Relaxed point defects in RuMo2Ti2 (I4/mmm)

Each is one defect in a periodic cell, named by the atoms that it adds and removes. Nearby atoms may have rearranged, and its site needn't be the most stable one. Unless it was free, the lattice is the bulk crystal's, which may come from another functional.

One Ti vacancy (Mo20Ru10Ti19), relaxed in r2SCAN:
49
Lattice="-4.6599 -1.5533 7.8541 -9.3198 3.1066 0 -3.1066 -9.3198 0" pbc="T T T"
Ti -7.781 -7.777 1.509
Ti -4.675 -7.794 1.524
Ti -10.889 -4.653 1.51
Ti -7.773 -4.661 1.505
Ti -4.671 -4.679 1.504
Ti -7.769 -1.555 1.507
Ti -4.65 -1.561 1.52
Ti -1.566 -1.561 1.475
Ti -10.882 -1.54 1.515
Ti -7.799 1.547 1.524
Mo -6.197 -9.377 3.225
Mo -12.479 -6.253 3.205
Mo -9.348 -6.214 3.178
Mo -6.231 -6.236 3.173
Mo -12.437 -3.118 3.179
Mo -9.326 -3.097 3.172
Mo -6.212 -3.118 3.171
Mo -3.086 -3.088 3.222
Mo -9.375 0.029 3.225
Mo -6.224 -0.007 3.181
Mo -10.911 -7.756 4.684
Mo -7.771 -7.788 4.661
Mo -13.979 -4.696 4.683
Mo -10.896 -4.675 4.669
Mo -7.776 -4.664 4.654
Mo -4.659 -4.669 4.661
Mo -10.879 -1.559 4.667
Mo -4.667 -1.567 4.667
Mo -7.781 -1.542 4.66
Mo -12.45 -6.231 6.248
Ti -9.327 -9.326 6.335
Ti -15.518 -6.247 6.319
Ti -9.317 -6.221 6.327
Ti -6.222 -6.226 6.33
Ti -12.431 -3.095 6.333
Ti -9.324 -3.105 6.329
Ti -6.216 -3.115 6.323
Ti -12.406 0.021 6.317
Ti -9.358 0.024 6.317
Ru -13.972 -7.75 7.848
Ru -10.891 -7.768 7.836
Ru -13.981 -4.668 7.836
Ru -10.895 -4.678 7.831
Ru -7.782 -4.669 7.847
Ru -13.981 -1.559 7.849
Ru -10.881 -1.547 7.847
Ru -13.973 1.547 7.842
Ru -7.773 -7.779 7.85
Ru -7.782 -1.549 7.85

One Mo vacancy (Mo19Ru10Ti20), relaxed in r2SCAN:
49
Lattice="-4.6599 -1.5533 7.8541 -9.3198 3.1066 0 -3.1066 -9.3198 0" pbc="T T T"
Ru -9.319 0.003 0.002
Ru -3.093 0.001 0.002
Ti -7.764 -7.77 1.509
Ti -4.632 -7.799 1.526
Ti -10.904 -4.687 1.521
Ti -7.772 -4.658 1.515
Ti -4.661 -4.667 1.511
Ti -10.878 -1.555 1.513
Ti -4.652 -1.555 1.516
Ti -7.767 -1.546 1.512
Ti -1.523 -1.532 1.525
Ti -7.789 1.576 1.523
Mo -6.205 -9.325 3.175
Mo -9.324 -6.21 3.173
Mo -6.207 -6.228 3.18
Mo -12.429 -3.115 3.176
Mo -9.333 -3.114 3.181
Mo -6.214 -3.108 3.186
Mo -3.093 -3.104 3.183
Mo -9.317 0.003 3.177
Mo -6.218 0.012 3.181
Mo -10.901 -7.731 4.611
Mo -13.945 -4.702 4.612
Mo -10.905 -4.692 4.615
Mo -10.832 1.579 4.617
Mo -7.764 -7.768 4.661
Mo -7.779 -4.657 4.664
Mo -4.664 -4.68 4.665
Mo -10.872 -1.557 4.663
Mo -4.643 -1.562 4.655
Mo -7.759 -1.542 4.665
Ti -9.31 -9.318 6.334
Ti -15.507 -6.217 6.322
Ti -9.335 -6.209 6.326
Ti -6.221 -6.215 6.337
Ti -12.43 -3.129 6.328
Ti -9.317 -3.098 6.339
Ti -6.215 -3.115 6.341
Ti -12.42 -0.018 6.334
Ti -9.31 0.016 6.326
Ti -12.422 -6.217 6.36
Ru -10.866 -7.774 7.844
Ru -13.987 -4.666 7.845
Ru -10.872 -4.659 7.848
Ru -4.653 -1.558 7.82
Ru -10.874 -1.55 7.846
Ru -13.987 -7.77 7.85
Ru -7.766 -7.778 7.851
Ru -7.764 -4.658 7.851

One Ru vacancy (Mo20Ru9Ti20), relaxed in r2SCAN:
49
Lattice="-4.6599 -1.5533 7.8541 -9.3198 3.1066 0 -3.1066 -9.3198 0" pbc="T T T"
Ru -9.302 -6.216 0.001
Ru -6.199 -6.218 0.001
Ru -3.104 -6.196 0.001
Ru -9.326 -3.121 0.001
Ru -6.213 -3.107 0
Ru -3.125 0.003 -0.001
Ti -7.769 -7.761 1.516
Ti -4.634 -7.793 1.485
Ti -10.901 -4.686 1.489
Ti -7.77 -4.658 1.516
Ti -4.66 -4.664 1.514
Ti -10.875 -1.552 1.517
Ti -7.773 -1.551 1.514
Ti -4.659 -1.551 1.511
Ti -1.522 -1.523 1.484
Ti -7.795 1.582 1.483
Mo -6.202 -9.314 3.178
Mo -12.428 -6.213 3.234
Mo -9.329 -6.214 3.184
Mo -6.21 -6.217 3.189
Mo -12.427 -3.114 3.185
Mo -9.324 -3.11 3.187
Mo -6.218 -3.111 3.183
Mo -3.097 -3.106 3.181
Mo -9.32 0.01 3.185
Mo -6.223 0.009 3.181
Mo -4.658 -1.554 4.62
Mo -10.863 -7.776 4.673
Mo -7.766 -7.776 4.669
Mo -13.989 -4.661 4.673
Mo -10.869 -4.655 4.671
Mo -7.762 -4.657 4.667
Mo -4.659 -4.653 4.67
Mo -7.758 -1.553 4.67
Mo -10.877 -1.55 4.666
Mo -10.884 1.547 4.676
Ti -12.427 -6.216 6.343
Ti -9.314 -6.215 6.34
Ti -6.212 -6.215 6.337
Ti -12.427 -3.102 6.341
Ti -9.317 -3.108 6.338
Ti -9.318 -0.005 6.338
Ti -9.292 -9.348 6.371
Ti -15.565 -6.244 6.37
Ti -6.185 -3.08 6.365
Ti -12.453 0.027 6.369
Ru -7.761 -4.645 7.853
Ru -13.982 -1.57 7.853
Ru -10.888 -1.548 7.853
